Relaxed point defects in BaLu2O4 (Cmcm)

Each is one defect in a periodic cell, named by the atoms that it adds and removes. Nearby atoms may have rearranged, and its site needn't be the most stable one. Unless it was free, the lattice is the bulk crystal's, which may come from another functional.

One Ba vacancy (Ba9Lu20O40, charge -2), loosely relaxed in r2SCAN:
69
Lattice="-8.399 -5.5369 0 8.399 -5.5369 0 0 0 11.2875" pbc="T T T"
Lu -3.384 -7.003 0.797
Lu 3.387 -7.004 0.797
Lu -1.649 -1.482 0.775
Lu 1.656 -1.481 0.776
Lu 0.002 -7.111 0.891
O -1.727 -8.375 1.101
O 1.728 -8.375 1.1
O -3.371 -2.883 1.113
O 0.003 -2.903 1.109
O 3.374 -2.883 1.115
O -6.679 -6.468 2.816
O 6.683 -6.468 2.816
O -3.403 -6.234 2.816
O 0.002 -6.185 2.819
O 3.407 -6.234 2.815
Ba -5.354 -4.315 2.816
Ba 5.358 -4.319 2.822
Ba -1.75 -4.23 2.819
Ba 1.754 -4.233 2.823
O -1.727 -8.376 4.535
O 1.729 -8.375 4.535
O -3.372 -2.882 4.522
O 0.001 -2.902 4.525
O 3.373 -2.881 4.521
Lu 0 -7.111 4.749
Lu -3.383 -7.003 4.834
Lu 3.385 -7.001 4.833
Lu -1.65 -1.48 4.855
Lu 1.653 -1.481 4.856
O -1.696 -5.528 5.647
O -5.074 -5.528 5.656
O 1.702 -5.526 5.651
O 5.077 -5.529 5.66
O 0 -0.048 5.773
Lu -1.673 -9.581 6.416
Lu 1.674 -9.581 6.416
Lu 0 -4.09 6.417
Lu -3.358 -4.045 6.426
Lu 3.358 -4.043 6.425
O -3.372 -8.173 6.801
O 0.001 -8.183 6.772
O 3.375 -8.173 6.8
O -1.678 -2.67 6.797
O 1.679 -2.67 6.798
Ba -5.055 -6.783 8.461
Ba -1.686 -6.792 8.46
Ba 1.688 -6.793 8.463
Ba 5.054 -6.786 8.466
O -3.369 -4.798 8.461
O 0.001 -4.807 8.46
O 3.371 -4.797 8.461
O -6.711 -4.749 8.461
O 6.71 -4.75 8.462
Ba 0.003 -1.249 8.464
O -3.371 -8.173 10.12
O 3.374 -8.174 10.12
O -1.676 -2.672 10.124
O 1.68 -2.672 10.124
O -0.001 -8.183 10.155
Lu -1.676 -9.582 10.507
Lu 1.675 -9.581 10.507
Lu 0.001 -4.092 10.503
Lu -3.358 -4.043 10.497
Lu 3.359 -4.044 10.497
O 0 -0.047 11.152
O -5.073 -5.528 11.264
O -1.697 -5.527 11.274
O 1.701 -5.525 11.275
O 5.075 -5.528 11.267

One interstitial O atom (Ba10Lu20O41, charge -2), loosely relaxed in r2SCAN:
71
Lattice="-8.399 -5.5369 0 8.399 -5.5369 0 0 0 11.2875" pbc="T T T"
Lu -0.036 -7.044 0.739
Lu -1.647 -1.506 0.739
Lu 3.357 -7.072 0.85
Lu -3.34 -6.962 0.823
Lu 1.658 -1.425 0.823
O 3.352 -5.044 1.013
O -1.733 -8.456 1.14
O 0.05 -2.919 1.14
O 1.623 -8.447 1.151
O -3.305 -2.91 1.151
O 3.359 -2.581 1.177
Ba -0.038 -9.785 2.816
O -0.008 -6.311 2.815
O 6.725 -6.31 2.815
Ba 1.725 -4.375 2.777
Ba 4.99 -4.376 2.772
Ba -1.643 -4.247 2.817
O -6.743 -6.193 2.855
O -3.337 -6.193 2.855
Ba -5.04 -4.183 2.871
O 3.361 -6.671 2.988
O -1.682 -8.391 4.496
O 0 -2.853 4.496
O 3.358 -2.879 4.492
O 1.645 -8.451 4.577
O -3.327 -2.914 4.577
Lu -3.365 -7.015 4.828
Lu 1.682 -1.476 4.829
Lu 0.003 -7.022 4.856
Lu -1.686 -1.484 4.857
Lu 3.358 -7.05 4.991
O -5.04 -5.543 5.664
O -1.666 -5.535 5.651
O 1.688 -5.528 5.663
O 5.029 -5.528 5.664
O 8.383 -5.535 5.651
Lu -1.682 -9.576 6.409
Lu -0.002 -4.039 6.408
Lu 1.662 -9.6 6.478
Lu -3.345 -4.063 6.477
Lu 3.358 -4.025 6.457
O -3.361 -8.172 6.78
O -0.01 -8.179 6.8
O -1.673 -2.641 6.8
O 1.679 -2.635 6.78
O 3.359 -8.254 6.868
O -0.039 -4.752 8.401
O 6.753 -4.754 8.403
Ba -5.042 -6.803 8.495
Ba -1.671 -6.8 8.472
Ba 1.669 -6.744 8.522
Ba 5.045 -6.745 8.523
O -6.725 -4.828 8.483
O -3.358 -4.829 8.483
O 3.358 -4.748 8.481
Ba -0.012 -1.264 8.472
O 0.007 -8.214 10.112
O 3.358 -8.172 10.15
O -1.69 -2.675 10.112
O -3.338 -8.152 10.157
O 1.656 -2.614 10.158
Lu -1.67 -9.601 10.459
Lu 1.686 -9.584 10.504
Lu -0.012 -4.063 10.458
Lu -3.369 -4.046 10.503
Lu 3.358 -3.957 10.572
O 1.273 -5.693 10.986
O 5.439 -5.689 10.993
O -8.337 -5.513 11.282
O -5.04 -5.463 11.265
O -1.744 -5.512 11.281
